Relaxed crystal structures

LaHfTaO6 (Pna21), relaxed in r2SCAN:
{"group": "Pna2_1", "cell": {"a": 11.314, "b": 5.516, "c": 7.722}, "sites": [["La", "4a", 0.0405, 0.5424, 0.25], ["Hf", "4a", 0.1443, 0.0407, 0.9943], ["Ta", "4a", 0.1421, 0.044, 0.5036], ["O", "4a", 0.9744, 0.2268, 0.0363], ["O", "4a", 0.9783, 0.2328, 0.4635], ["O", "4a", 0.2133, 0.3814, 0.0579], ["O", "4a", 0.2054, 0.3633, 0.4376], ["O", "4a", 0.1433, 0.9453, 0.2562], ["O", "4a", 0.879, 0.8435, 0.2435]]}

HfTiGeO6 (P21/c), relaxed in r2SCAN:
{"group": "P2_1/n", "cell": {"a": 5.286, "b": 4.956, "c": 13.955, "beta": 89.81}, "sites": [["Hf", "4e", 0.2259, 0.7545, -0.0012], ["Ti", "4e", 0.322, 0.3211, 0.1688], ["Ge", "4e", 0.6759, 0.8162, 0.1702], ["O", "4e", 0.0922, 0.4287, 0.0796], ["O", "4e", 0.9174, 0.933, 0.0842], ["O", "4e", 0.44, 0.0246, 0.0888], ["O", "4e", 0.5816, 0.5313, 0.0876], ["O", "4e", 0.119, 0.1646, 0.2643], ["O", "4e", 0.8703, 0.6438, 0.2592]]}

Hf2Ti3GeO12 (P-1), relaxed in r2SCAN:
{"group": "P-1", "cell": {"a": 5.299, "b": 4.972, "c": 14.091, "alpha": 89.85, "beta": 89.89, "gamma": 89.69}, "sites": [["Hf", "2i", 0.2251, 0.7548, 0.9992], ["Hf", "2i", 0.2679, 0.2506, 0.5006], ["Ti", "2i", 0.3207, 0.3171, 0.168], ["Ge", "2i", 0.6766, 0.8113, 0.1675], ["Ti", "2i", 0.1833, 0.8187, 0.331], ["Ti", "2i", 0.8151, 0.32, 0.3284], ["O", "2i", 0.0937, 0.4292, 0.0793], ["O", "2i", 0.9156, 0.9317, 0.0824], ["O", "2i", 0.4369, 0.0189, 0.0882], ["O", "2i", 0.5839, 0.5257, 0.0877], ["O", "2i", 0.1349, 0.1546, 0.2626], ["O", "2i", 0.8797, 0.6509, 0.2564], ["O", "2i", 0.4145, 0.9332, 0.4195], ["O", "2i", 0.5846, 0.4342, 0.4184], ["O", "2i", 0.0696, 0.5303, 0.4129], ["O", "2i", 0.928, 0.0293, 0.413], ["O", "2i", 0.3901, 0.6547, 0.2371], ["O", "2i", 0.6374, 0.1344, 0.2373]]}

AlHfTaO6 (P21/c), relaxed in r2SCAN:
{"group": "P2_1/n", "cell": {"a": 5.469, "b": 5.003, "c": 14.054, "beta": 90.08}, "sites": [["Hf", "4e", 0.1962, 0.763, 0.9964], ["Ta", "4e", 0.3496, 0.282, 0.1696], ["Al", "4e", 0.6803, 0.7872, 0.1701], ["O", "4e", 0.1179, 0.4168, 0.0773], ["O", "4e", 0.9067, 0.9179, 0.0826], ["O", "4e", 0.4257, -0.0311, 0.0909], ["O", "4e", 0.611, 0.4792, 0.0953], ["O", "4e", 0.1167, 0.1288, 0.2599], ["O", "4e", 0.8723, 0.6122, 0.2586]]}

AlHfNbO6 (P21/c), relaxed in r2SCAN:
{"group": "P2_1/n", "cell": {"a": 5.405, "b": 4.982, "c": 14.142, "beta": 89.91}, "sites": [["Hf", "4e", 0.2077, 0.7675, 0.9951], ["Nb", "4e", 0.3431, 0.2913, 0.169], ["Al", "4e", 0.6851, 0.7956, 0.1703], ["O", "4e", 0.1158, 0.4214, 0.0762], ["O", "4e", 0.9183, 0.9231, 0.0839], ["O", "4e", 0.4388, -0.0136, 0.0883], ["O", "4e", 0.6096, 0.4928, 0.0944], ["O", "4e", 0.1153, 0.1413, 0.2621], ["O", "4e", 0.873, 0.6205, 0.2595]]}

HfTiSnO6 (P21/c), relaxed in r2SCAN:
{"group": "P2_1/n", "cell": {"a": 5.639, "b": 5.101, "c": 14.27, "beta": 89.8}, "sites": [["Hf", "4e", 0.1877, 0.7511, 1.0002], ["Ti", "4e", 0.3185, 0.2659, 0.1676], ["Sn", "4e", 0.6648, 0.7658, 0.1699], ["O", "4e", 0.1092, 0.4164, 0.0804], ["O", "4e", 0.8915, 0.9183, 0.0746], ["O", "4e", 0.3917, 0.9547, 0.0935], ["O", "4e", 0.5946, 0.4397, 0.0918], ["O", "4e", 0.1232, 0.0891, 0.2558], ["O", "4e", 0.8954, 0.6043, 0.259]]}

Hf3Ti4GeO16 (P2/c), relaxed in r2SCAN:
{"group": "P2/c", "cell": {"a": 18.948, "b": 5.307, "c": 4.979, "beta": 91.64}, "sites": [["Hf", "2e", 0, 0.2318, 0.75], ["Hf", "4g", 0.3748, 0.277, 0.2951], ["Ti", "4g", 0.1266, 0.315, 0.3292], ["Ti", "4g", 0.2492, 0.1834, 0.8411], ["Ge", "2f", 0.5, 0.1759, 0.75], ["O", "4g", 0.0604, 0.0853, 0.4406], ["O", "4g", 0.0648, 0.428, 0.0336], ["O", "4g", 0.1963, 0.1262, 0.1684], ["O", "4g", 0.1793, 0.3733, 0.6671], ["O", "4g", 0.3145, 0.4164, 0.9697], ["O", "4g", 0.3112, 0.0703, 0.5609], ["O", "4g", 0.4348, 0.399, 0.6181], ["O", "4g", 0.4439, 0.0853, 0.0464]]}

Hf2Ti3GeO12 (Pc), relaxed in r2SCAN:
{"group": "Pn", "cell": {"a": 5.3, "b": 4.971, "c": 14.093, "beta": 89.76}, "sites": [["Hf", "2a", 0.228, 0.5005, 0], ["Hf", "2a", 0.7715, 0.9932, 0.0016], ["Ti", "2a", 0.3199, 0.0659, 0.1689], ["Ge", "2a", 0.677, 0.5606, 0.1692], ["Ti", "2a", 0.6831, 0.4302, 0.8327], ["Ti", "2a", 0.3163, 0.9314, 0.8296], ["O", "2a", 0.0946, 0.1777, 0.08], ["O", "2a", 0.9145, 0.6812, 0.0842], ["O", "2a", 0.4362, 0.7676, 0.0893], ["O", "2a", 0.5853, 0.2728, 0.0903], ["O", "2a", 0.1327, 0.9052, 0.2641], ["O", "2a", 0.8776, 0.4006, 0.2586], ["O", "2a", 0.9151, 0.3149, 0.9202], ["O", "2a", 0.0833, 0.8153, 0.9202], ["O", "2a", 0.5687, 0.7185, 0.9141], ["O", "2a", 0.4286, 0.2188, 0.9156], ["O", "2a", 0.8879, 0.5955, 0.7384], ["O", "2a", 0.1356, 0.1165, 0.7392]]}

Hf2Ti3GeO12 (Cmm2), relaxed in r2SCAN:
{"group": "Cmm2", "cell": {"a": 6.572, "b": 6.573, "c": 9.1}, "sites": [["Hf", "2a", 0, 0, 0], ["Ti", "2a", 0, 0, 0.3357], ["Ge", "2a", 0, 0, 0.6686], ["Hf", "2b", 0, 0.5, 0.5022], ["Ti", "2b", 0, 0.5, 0.8314], ["Ti", "2b", 0, 0.5, 0.1672], ["O", "4d", 0.3135, 0, 0.0008], ["O", "4d", 0.2998, 0, 0.327], ["O", "4d", 0.2954, 0, 0.6763], ["O", "4e", 0, 0.184, 0.5088], ["O", "4e", 0, 0.1973, 0.8221], ["O", "4e", 0, 0.1998, 0.1777]]}
